Relaxed structures from a DFT study of Sn on B's site at the intrinsic stacking fault on (111) in BN (F-43m)

They can include metastable forms and reference structures, such as a clean host or a free molecule. Learned potentials proposed many of the starting structures, and made any amorphous part.

A guest at one site (B131N132Sn, charge +1), relaxed in r2SCAN:
264
Lattice="7.6573 -4.4209 0 0 8.8419 0 0 0 22.9619" pbc="T T T"
N 3.83 -2.211 1.542
N 6.382 -2.211 1.542
N 0.001 -0.001 1.542
N 2.553 0 1.542
N 5.106 -0.001 1.542
N 1.277 2.21 1.542
N 3.829 2.21 1.542
N 6.382 2.21 1.542
N 0.001 4.42 1.542
N 2.553 4.421 1.542
N 5.105 4.42 1.542
N 1.277 6.631 1.542
B 5.106 -2.948 2.058
B 1.277 -0.737 2.058
B 3.83 -0.737 2.058
B 6.382 -0.737 2.058
B 0.001 1.473 2.058
B 2.553 1.473 2.059
B 5.106 1.473 2.058
B 1.277 3.684 2.058
B 3.829 3.684 2.058
B 6.382 3.684 2.058
B 0.001 5.894 2.058
B 2.553 5.895 2.058
N 5.106 -2.948 3.619
N 1.277 -0.737 3.62
N 3.829 -0.737 3.62
N 6.382 -0.737 3.62
N 0.001 1.473 3.62
N 2.553 1.473 3.621
N 5.105 1.473 3.62
N 1.277 3.683 3.62
N 3.829 3.683 3.62
N 6.382 3.683 3.62
N 0.001 5.894 3.619
N 2.553 5.895 3.62
B 6.382 -3.684 4.133
B 2.553 -1.473 4.134
B 5.106 -1.474 4.133
B 1.277 0.737 4.135
B 3.829 0.737 4.135
B 6.382 0.736 4.133
B 0.001 2.947 4.134
B 2.553 2.947 4.135
B 5.105 2.947 4.134
B 1.277 5.157 4.133
B 3.829 5.157 4.133
B 0.001 7.368 4.133
N 6.382 -3.684 5.697
N 2.553 -1.473 5.699
N 5.105 -1.474 5.697
N 1.277 0.737 5.701
N 3.829 0.737 5.701
N 6.382 0.737 5.697
N 0.001 2.946 5.699
N 2.553 2.946 5.701
N 5.105 2.946 5.699
N 1.277 5.157 5.697
N 3.83 5.157 5.697
N 0.001 7.368 5.697
B 6.381 -2.21 6.208
B 2.553 0.001 6.213
B 5.107 -0.001 6.21
B 1.278 2.209 6.213
B 3.828 2.209 6.213
B 6.383 2.211 6.208
B -0.001 4.421 6.208
B 2.553 4.422 6.21
B 5.107 4.421 6.208
B 1.277 6.629 6.208
B 3.829 6.629 6.208
B 0 8.841 6.21
N 6.379 -2.209 7.774
N 2.553 0 7.787
N 5.108 -0.002 7.777
N 7.655 0.001 7.774
N 1.277 2.21 7.787
N 3.829 2.21 7.787
N 6.385 2.212 7.774
N 2.553 4.423 7.777
N 5.109 4.422 7.774
N 7.656 4.419 7.777
N 1.277 6.627 7.774
N 3.829 6.627 7.774
B 5.106 -2.948 8.286
B 7.648 -2.946 8.283
B 3.833 -0.747 8.283
B 6.382 -0.737 8.29
B 2.553 1.473 8.3
B 5.116 1.475 8.283
B 1.27 3.691 8.283
B 3.836 3.691 8.283
B 6.382 3.684 8.29
B 0.001 5.894 8.286
B 2.553 5.894 8.29
B 1.274 8.095 8.283
N 7.636 -2.947 9.845
N 3.84 -0.756 9.845
N 5.127 1.474 9.845
N 1.266 3.702 9.845
N 3.841 3.702 9.845
N 1.267 8.086 9.845
N 5.106 -2.948 9.858
N 6.387 -0.74 9.867
N 2.553 1.473 9.912
N 6.377 3.681 9.867
N 0.001 5.894 9.858
N 2.553 5.899 9.867
B 1.206 0.695 10.337
B 3.901 0.695 10.337
B 2.553 3.029 10.337
B 2.553 -1.473 10.379
B 5.12 -1.49 10.384
B 6.403 0.731 10.384
B 0.002 2.946 10.379
B 5.105 2.946 10.379
B 7.643 2.931 10.384
B 1.271 5.178 10.384
B 3.836 5.178 10.384
B 6.361 5.152 10.384
N 1.01 0.582 11.874
N 4.097 0.582 11.874
N 2.553 3.256 11.874
N 2.553 -1.456 11.971
N 5.146 -1.516 11.98
N 6.439 0.723 11.98
N 0.016 2.938 11.971
N 5.09 2.938 11.971
N 7.618 2.905 11.98
N 6.325 5.144 11.98
N 1.261 5.213 11.98
N 3.846 5.213 11.98
B 7.567 -2.977 12.5
B 5.106 -2.948 12.516
B 3.901 -0.802 12.5
B 6.403 -0.749 12.512
B 5.197 1.444 12.5
Sn 2.553 1.473 12.516
B 6.361 3.672 12.512
B 1.257 3.777 12.5
B 3.85 3.777 12.5
B 0.001 5.894 12.516
B 2.553 5.918 12.512
B 1.206 8.04 12.5
N 5.106 -2.948 14.099
N 3.836 -0.735 14.094
N 6.389 -0.741 14.091
N 0 1.466 14.094
N 5.107 1.466 14.094
N 1.283 3.688 14.094
N 3.824 3.688 14.094
N 6.375 3.679 14.091
N 0.001 5.894 14.099
N 2.553 5.903 14.091
N 1.27 8.107 14.094
N 2.553 1.473 14.408
B 2.553 -1.474 14.625
B 5.116 -1.478 14.632
B 6.391 0.73 14.632
B 0.001 2.947 14.625
B 5.106 2.947 14.625
B 7.648 2.943 14.632
B 1.278 5.168 14.632
B 3.828 5.168 14.632
B 6.373 5.151 14.632
B 1.242 0.716 14.716
B 3.865 0.716 14.716
B 2.553 2.987 14.716
N 2.553 -1.471 16.184
N 5.111 -1.475 16.187
N 1.251 0.721 16.238
N 3.856 0.721 16.238
N 6.386 0.732 16.187
N 0.004 2.945 16.184
N 5.103 2.945 16.184
N 7.653 2.946 16.187
N 2.553 2.977 16.238
N 1.279 5.163 16.187
N 3.828 5.163 16.187
N 6.378 5.153 16.187
B 3.832 -2.208 16.713
B 6.383 -2.214 16.713
B 2.553 -0.01 16.739
B 5.121 -0.009 16.738
B 1.269 2.215 16.739
B 3.838 2.215 16.739
B 6.381 2.207 16.713
B 0.004 4.421 16.713
B 2.553 4.438 16.738
B 5.102 4.421 16.713
B 7.643 4.412 16.738
B 1.275 6.633 16.713
N 3.83 -2.209 18.268
N 6.383 -2.213 18.268
N 2.553 -0.004 18.28
N 5.115 -0.006 18.282
N 1.274 2.212 18.28
N 3.832 2.212 18.28
N 6.38 2.208 18.268
N 0.003 4.42 18.268
N 2.553 4.431 18.282
N 5.104 4.42 18.268
N 7.649 4.415 18.282
N 1.276 6.633 18.268
B 5.106 -2.948 18.792
B 7.655 -2.949 18.8
B 3.833 -0.739 18.8
B 6.386 -0.74 18.799
B 2.553 1.473 18.801
B 5.109 1.471 18.8
B 1.277 3.688 18.8
B 3.83 3.688 18.8
B 6.377 3.681 18.799
B 0.001 5.894 18.792
B 2.553 5.899 18.799
B 1.274 8.102 18.8
N 5.106 -2.948 20.347
N 0.001 5.894 20.347
N 3.831 -0.738 20.351
N 6.385 -0.739 20.351
N 0 1.473 20.351
N 2.553 1.473 20.351
N 5.107 1.473 20.351
N 1.277 3.685 20.351
N 3.83 3.685 20.351
N 6.379 3.682 20.351
N 2.553 5.898 20.351
N 1.276 8.104 20.351
B 2.553 -1.473 20.873
B 5.107 -1.475 20.871
B 1.276 0.736 20.872
B 3.83 0.736 20.872
B 6.383 0.736 20.871
B 0.001 2.947 20.873
B 2.553 2.948 20.872
B 5.105 2.947 20.873
B 1.277 5.159 20.871
B 3.83 5.159 20.871
B 6.381 5.157 20.871
B 0 7.367 20.871
N 6.381 -3.685 22.426
N 2.553 -1.473 22.427
N 5.106 -1.474 22.426
N 1.277 0.736 22.427
N 3.83 0.736 22.427
N 6.383 0.736 22.426
N 0.001 2.947 22.427
N 2.553 2.947 22.427
N 5.105 2.947 22.427
N 1.277 5.158 22.426
N 3.83 5.158 22.426
N 0 7.367 22.426
B 3.83 -2.211 22.946
B 6.382 -2.211 22.946
B 0 -0.001 22.945
B 2.553 0 22.946
B 5.106 -0.001 22.945
B 1.277 2.21 22.946
B 3.829 2.21 22.946
B 6.382 2.21 22.946
B 0.001 4.421 22.946
B 2.553 4.421 22.945
B 5.105 4.421 22.946
B 1.277 6.631 22.946

A guest at one site (B131N132Sn, charge +1), relaxed in r2SCAN:
264
Lattice="7.6573 -4.4209 0 0 8.8419 0 0 0 22.9619" pbc="T T T"
N 3.829 -2.21 1.535
N 6.382 -2.21 1.536
N 0.001 0 1.535
N 2.553 0 1.535
N 5.105 0 1.535
N 1.277 2.21 1.535
N 3.829 2.21 1.536
N 6.382 2.21 1.535
N 0.001 4.421 1.535
N 2.553 4.421 1.535
N 5.106 4.421 1.535
N 1.277 6.631 1.536
B 5.105 -2.947 2.05
B 1.277 -0.737 2.049
B 3.828 -0.736 2.048
B 6.382 -0.737 2.05
B 0.001 1.474 2.049
B 2.553 1.474 2.049
B 5.106 1.474 2.05
B 1.277 3.683 2.048
B 3.829 3.684 2.05
B 6.383 3.685 2.048
B 0 5.894 2.05
B 2.553 5.894 2.05
N 5.105 -2.947 3.614
N 1.277 -0.736 3.614
N 3.827 -0.736 3.611
N 6.381 -0.736 3.614
N 0.001 1.473 3.614
N 2.553 1.473 3.614
N 5.106 1.474 3.614
N 1.277 3.682 3.611
N 3.83 3.685 3.614
N 6.384 3.685 3.611
N 0.001 5.894 3.614
N 2.553 5.894 3.614
B 6.382 -3.684 4.125
B 2.553 -1.474 4.125
B 5.101 -1.471 4.123
B 1.277 0.737 4.126
B 3.829 0.737 4.125
B 6.382 0.737 4.127
B 0.001 2.947 4.125
B 2.553 2.947 4.125
B 5.11 2.95 4.123
B 1.277 5.153 4.123
B 3.829 5.158 4.127
B 0.001 7.368 4.125
N 6.381 -3.682 5.693
N 5.096 -1.468 5.686
N 7.656 -1.474 5.693
N 1.277 0.737 5.699
N 3.83 0.739 5.693
N 6.382 0.737 5.698
N 2.555 2.947 5.693
N 5.115 2.953 5.686
N 1.277 5.147 5.686
N 3.829 5.158 5.698
N 0.002 7.367 5.693
N 2.551 7.367 5.693
B 6.365 -2.201 6.189
B 0 0 6.203
B 2.554 0 6.203
B 5.102 0.003 6.206
B 1.277 2.211 6.203
B 3.846 2.22 6.189
B 6.386 2.212 6.206
B -0.001 4.416 6.206
B 2.554 4.416 6.206
B 5.109 4.424 6.206
B 1.277 6.613 6.189
B 3.825 6.633 6.206
N 6.348 -2.191 7.74
N 3.863 2.23 7.74
N 1.277 6.592 7.74
N 2.555 -0.001 7.787
N 5.1 0.008 7.782
N 7.654 -0.009 7.782
N 1.277 2.213 7.787
N 6.392 2.211 7.782
N 2.557 4.412 7.782
N 5.111 4.429 7.782
N 7.656 4.42 7.787
N 3.819 6.632 7.782
B 7.597 -2.912 8.241
B 2.614 1.509 8.241
B 1.277 8.035 8.241
B 3.829 -0.737 8.301
B 6.365 -0.724 8.292
B 5.125 1.482 8.292
B 7.655 1.452 8.292
B 1.277 3.683 8.301
B 3.846 3.697 8.292
B 6.382 3.684 8.301
B 2.556 5.873 8.292
B 5.086 5.903 8.292
N 7.401 -2.799 9.772
N 2.81 1.622 9.772
N 1.277 7.809 9.772
N 3.817 -0.73 9.878
N 6.342 -0.699 9.878
N 7.645 1.42 9.878
N 5.158 1.489 9.878
N 1.277 3.67 9.878
N 3.869 3.721 9.878
N 6.394 3.691 9.878
N 2.566 5.841 9.878
N 5.053 5.91 9.878
B 5.085 -1.462 10.412
B 7.588 -1.411 10.397
Sn 1.277 0.737 10.426
B 6.382 0.737 10.408
B 3.919 0.765 10.397
B 7.638 2.855 10.397
B 2.623 3.01 10.397
B 5.126 2.959 10.412
B 1.277 5.134 10.412
B 3.829 5.158 10.408
B 6.292 5.186 10.397
B 2.573 7.276 10.397
N 6.382 -3.677 11.994
N 5.099 -1.47 11.991
N 7.652 -1.477 11.994
N 3.829 0.744 11.994
N 6.382 0.737 11.993
N 2.559 2.944 11.994
N 5.111 2.951 11.991
N 1.277 5.151 11.991
N 3.829 5.158 11.993
N 0.007 7.365 11.994
N 2.547 7.365 11.994
N 1.277 0.737 12.308
B 5.097 -2.943 12.533
B 3.83 -0.737 12.53
B 6.374 -0.732 12.533
B 5.114 1.478 12.533
B 1.277 3.685 12.53
B 3.837 3.689 12.533
B 6.381 3.684 12.53
B 0 5.885 12.533
B 2.553 5.885 12.533
B 7.623 -2.927 12.621
B 2.588 1.494 12.621
B 1.277 8.065 12.621
N 5.101 -2.945 14.101
N 3.825 -0.735 14.101
N 6.378 -0.734 14.101
N 5.11 1.476 14.101
N 1.277 3.68 14.101
N 3.833 3.687 14.101
N 6.386 3.686 14.101
N 0 5.89 14.101
N 2.554 5.89 14.101
N 7.633 -2.933 14.155
N 2.578 1.488 14.155
N 1.277 8.077 14.155
B 5.103 -1.472 14.632
B 6.382 0.737 14.632
B 5.108 2.949 14.632
B 1.277 5.155 14.632
B 3.829 5.158 14.632
B 7.651 -1.463 14.651
B 1.277 0.737 14.67
B 3.842 0.738 14.651
B 7.652 2.936 14.651
B 2.56 2.958 14.651
B 6.369 5.159 14.651
B 2.559 7.357 14.651
N 2.558 -1.478 16.195
N 5.106 -1.474 16.186
N 1.277 0.737 16.202
N 3.836 0.734 16.195
N 6.382 0.737 16.186
N 5.105 2.947 16.186
N 7.653 2.943 16.195
N 0 2.954 16.195
N 2.554 2.954 16.195
N 1.277 5.158 16.186
N 3.829 5.158 16.186
N 6.375 5.155 16.195
B 3.832 -2.212 16.715
B 6.38 -2.209 16.715
B 2.558 -0.003 16.719
B 5.109 -0.001 16.715
B 1.277 2.216 16.719
B 3.831 2.212 16.715
B 6.379 2.209 16.715
B 0 4.424 16.715
B 2.553 4.424 16.715
B 5.102 4.42 16.715
B 7.653 4.418 16.719
B 1.277 6.629 16.715
N 3.831 -2.211 18.267
N 6.381 -2.21 18.267
N 2.554 -0.001 18.268
N 5.107 -0.001 18.267
N 1.277 2.212 18.268
N 3.83 2.211 18.267
N 6.38 2.21 18.267
N 0.001 4.423 18.267
N 2.553 4.423 18.267
N 5.104 4.42 18.267
N 1.277 6.631 18.267
N -0.001 8.841 18.268
B 5.105 -2.948 18.789
B 1.277 -0.738 18.789
B 3.831 -0.738 18.789
B 6.382 -0.736 18.789
B 0 1.474 18.789
B 2.554 1.474 18.789
B 5.106 1.473 18.789
B 1.277 3.686 18.789
B 3.829 3.684 18.789
B 6.38 3.683 18.789
B 0 5.895 18.789
B 2.554 5.895 18.789
N 5.106 -2.948 20.343
N 1.277 -0.737 20.343
N 3.83 -0.737 20.343
N 6.382 -0.737 20.343
N 0 1.474 20.343
N 2.553 1.474 20.343
N 5.105 1.473 20.343
N 1.277 3.685 20.343
N 3.829 3.684 20.343
N 6.381 3.684 20.343
N 0 5.895 20.343
N 2.553 5.895 20.343
B 6.382 -3.684 20.862
B 2.553 -1.474 20.862
B 5.106 -1.474 20.862
B 1.277 0.737 20.862
B 3.829 0.737 20.862
B 6.382 0.737 20.862
B 0.001 2.947 20.862
B 2.553 2.947 20.862
B 5.105 2.947 20.862
B 1.277 5.158 20.862
B 3.829 5.158 20.862
B 0 7.368 20.862
N 6.382 -3.684 22.42
N 2.553 -1.474 22.42
N 5.106 -1.474 22.42
N 1.277 0.737 22.419
N 3.829 0.737 22.42
N 6.382 0.737 22.42
N 0.001 2.947 22.42
N 2.553 2.947 22.42
N 5.105 2.947 22.42
N 1.277 5.158 22.42
N 3.829 5.158 22.42
N 0.001 7.368 22.42
B 3.829 -2.211 22.936
B 6.382 -2.21 22.937
B 0.001 0 22.936
B 2.553 0 22.936
B 5.106 0 22.936
B 1.277 2.21 22.936
B 3.829 2.21 22.937
B 6.382 2.21 22.936
B 0.001 4.421 22.936
B 2.553 4.421 22.936
B 5.105 4.421 22.936
B 1.277 6.631 22.937

A guest at one site (B131N132Sn, charge +1), relaxed in r2SCAN:
264
Lattice="7.6573 -4.4209 0 0 8.8419 0 0 0 22.9619" pbc="T T T"
N 3.83 -2.212 1.549
N 6.382 -2.211 1.549
N 0 -0.001 1.549
N 2.553 -0.001 1.549
N 5.106 -0.001 1.549
N 1.277 2.21 1.549
N 3.829 2.209 1.549
N 6.381 2.209 1.549
N 0 4.421 1.549
N 2.553 4.421 1.549
N 5.105 4.42 1.549
N 1.277 6.631 1.549
B 5.106 -2.948 2.068
B 1.277 -0.737 2.068
B 3.83 -0.738 2.068
B 6.382 -0.738 2.068
B 0.001 1.473 2.068
B 2.553 1.473 2.068
B 5.105 1.473 2.068
B 1.277 3.684 2.068
B 3.829 3.683 2.068
B 6.381 3.683 2.068
B 0 5.894 2.068
B 2.553 5.894 2.068
N 5.106 -2.948 3.626
N 1.277 -0.737 3.626
N 3.829 -0.738 3.626
N 6.382 -0.738 3.626
N 0.001 1.473 3.626
N 2.553 1.473 3.626
N 5.105 1.473 3.626
N 1.277 3.684 3.626
N 3.829 3.683 3.626
N 6.381 3.683 3.626
N 0 5.894 3.626
N 2.553 5.894 3.626
B 6.382 -3.685 4.142
B 2.553 -1.474 4.142
B 5.106 -1.475 4.142
B 1.277 0.736 4.143
B 3.829 0.736 4.142
B 6.382 0.736 4.142
B 0.001 2.946 4.142
B 2.553 2.946 4.142
B 5.105 2.946 4.142
B 1.277 5.157 4.142
B 3.829 5.157 4.142
B 0.001 7.368 4.142
N 6.382 -3.685 5.704
N 2.553 -1.474 5.704
N 5.106 -1.475 5.703
N 1.277 0.736 5.704
N 3.829 0.736 5.704
N 6.382 0.736 5.703
N 0.001 2.946 5.704
N 2.553 2.946 5.704
N 5.105 2.946 5.703
N 1.277 5.157 5.703
N 3.829 5.157 5.703
N 0.001 7.368 5.704
B 3.829 -2.211 6.217
B 6.382 -2.211 6.218
B 0.001 -0.001 6.218
B 2.553 -0.001 6.218
B 5.105 -0.001 6.217
B 1.277 2.209 6.218
B 3.829 2.209 6.218
B 6.382 2.21 6.217
B 0 4.42 6.217
B 2.553 4.42 6.217
B 5.105 4.42 6.217
B 1.277 6.631 6.218
N 3.829 -2.211 7.78
N 6.382 -2.212 7.783
N 0.001 -0.001 7.784
N 2.553 -0.001 7.784
N 5.105 0 7.78
N 1.277 2.209 7.784
N 3.829 2.209 7.783
N 6.382 2.21 7.78
N 0 4.42 7.78
N 2.553 4.42 7.78
N 5.105 4.421 7.78
N 1.277 6.631 7.783
B 5.104 -2.947 8.292
B 1.277 -0.736 8.296
B 3.83 -0.738 8.292
B 6.38 -0.737 8.292
B 0.001 1.472 8.296
B 2.552 1.472 8.296
B 5.106 1.474 8.292
B 1.277 3.685 8.292
B 3.83 3.684 8.292
B 6.38 3.683 8.292
B 0.001 5.893 8.292
B 2.553 5.893 8.292
N 5.103 -2.947 9.859
N 1.277 -0.737 9.869
N 3.832 -0.739 9.857
N 6.379 -0.736 9.859
N 0.001 1.473 9.869
N 2.553 1.473 9.869
N 5.108 1.474 9.859
N 1.277 3.687 9.857
N 3.831 3.685 9.859
N 6.379 3.682 9.857
N 0 5.891 9.859
N 2.553 5.891 9.859
B 5.106 -1.475 10.377
B 7.656 -1.464 10.37
B 1.277 0.736 10.385
B 3.839 0.733 10.37
B 6.382 0.736 10.375
B 5.105 2.946 10.377
B 7.65 2.94 10.37
B 2.555 2.957 10.37
B 1.277 5.158 10.377
B 3.829 5.157 10.375
B 6.372 5.154 10.37
B 2.561 7.361 10.37
N 7.648 -1.454 11.944
N 3.852 0.734 11.944
N 7.645 2.928 11.944
N 2.562 2.967 11.944
N 6.359 5.155 11.944
N 2.566 7.349 11.944
N 5.102 -1.472 11.968
N 1.277 0.736 12.01
N 6.382 0.736 11.959
N 5.109 2.949 11.968
N 1.277 5.153 11.968
N 3.829 5.157 11.959
B 7.585 -2.906 12.438
B 2.626 1.515 12.438
B 1.277 8.02 12.438
B 3.829 -0.738 12.482
B 6.368 -0.722 12.488
B 5.126 1.477 12.488
B 7.651 1.453 12.488
B 1.277 3.684 12.482
B 3.843 3.699 12.488
B 6.381 3.683 12.482
B 2.56 5.874 12.488
B 5.085 5.898 12.488
N 7.389 -2.792 13.974
N 2.822 1.628 13.974
N 1.277 7.793 13.974
N 3.816 -0.73 14.072
N 6.343 -0.695 14.083
N 7.64 1.419 14.083
N 5.161 1.485 14.083
N 1.277 3.668 14.072
N 3.868 3.726 14.083
N 6.395 3.691 14.072
N 2.57 5.84 14.083
N 5.05 5.906 14.083
B 5.087 -1.464 14.612
B 7.592 -1.407 14.599
Sn 1.277 0.736 14.6
B 6.382 0.736 14.616
B 3.921 0.759 14.599
B 7.632 2.856 14.599
B 2.619 3.014 14.599
B 5.123 2.957 14.612
B 1.277 5.136 14.612
B 3.829 5.157 14.616
B 6.29 5.18 14.599
B 2.579 7.277 14.599
N 6.38 -3.68 16.181
N 5.1 -1.471 16.178
N 7.653 -1.476 16.181
N 3.831 0.741 16.181
N 6.382 0.736 16.186
N 2.558 2.945 16.181
N 5.11 2.95 16.178
N 1.277 5.151 16.178
N 3.829 5.157 16.186
N 0.004 7.364 16.181
N 2.549 7.364 16.181
N 1.277 0.736 16.493
B 6.375 -2.207 16.713
B 5.111 -0.002 16.715
B 7.657 0.005 16.715
B 3.836 2.214 16.713
B 6.378 2.206 16.715
B 2.554 4.426 16.715
B 5.1 4.419 16.715
B 1.277 6.623 16.713
B 3.833 6.627 16.715
B 2.585 -0.019 16.797
B 1.277 2.247 16.797
B 7.626 4.402 16.797
N 3.832 -2.212 18.272
N 6.381 -2.211 18.27
N 2.58 -0.016 18.32
N 5.108 -0.003 18.272
N 1.277 2.241 18.32
N 3.83 2.21 18.27
N 6.378 2.209 18.272
N 0.001 4.424 18.272
N 2.552 4.424 18.272
N 5.103 4.418 18.272
N 7.631 4.405 18.32
N 1.277 6.63 18.27
B 7.649 -2.943 18.822
B 3.844 -0.746 18.822
B 6.383 -0.736 18.799
B 2.562 1.478 18.822
B 5.106 1.471 18.799
B 7.655 1.474 18.799
B 1.277 3.7 18.822
B 3.827 3.685 18.799
B 6.367 3.675 18.822
B 2.555 5.895 18.799
B 5.105 5.891 18.799
B 1.277 8.094 18.822
N 7.655 -2.946 20.363
N 3.838 -0.742 20.366
N 6.383 -0.738 20.353
N 2.556 1.475 20.363
N 5.105 1.472 20.353
N 1.277 3.693 20.366
N 3.828 3.683 20.353
N 6.373 3.678 20.366
N 0 5.895 20.353
N 2.554 5.895 20.353
N 5.106 5.892 20.353
N 1.277 8.101 20.363
B 5.109 -1.477 20.883
B 1.277 0.736 20.884
B 3.833 0.734 20.884
B 6.382 0.736 20.877
B 5.101 2.944 20.883
B 7.655 2.944 20.884
B 0 2.951 20.884
B 2.553 2.951 20.884
B 1.277 5.162 20.883
B 3.829 5.157 20.877
B 6.378 5.155 20.884
B 2.556 7.365 20.884
N 2.554 -1.475 22.435
N 5.108 -1.476 22.435
N 1.277 0.736 22.435
N 3.83 0.736 22.435
N 6.382 0.736 22.432
N 0 2.948 22.435
N 2.553 2.948 22.435
N 5.103 2.945 22.435
N 1.277 5.16 22.435
N 3.829 5.157 22.432
N 6.38 5.157 22.435
N -0.001 7.367 22.435
B 3.83 -2.212 22.956
B 6.382 -2.211 22.957
B 2.554 -0.001 22.956
B 5.107 -0.001 22.956
B 1.277 2.211 22.956
B 3.829 2.209 22.957
B 6.38 2.209 22.956
B 0 4.422 22.956
B 2.553 4.422 22.956
B 5.104 4.42 22.956
B 1.277 6.631 22.957
B 0 8.841 22.956
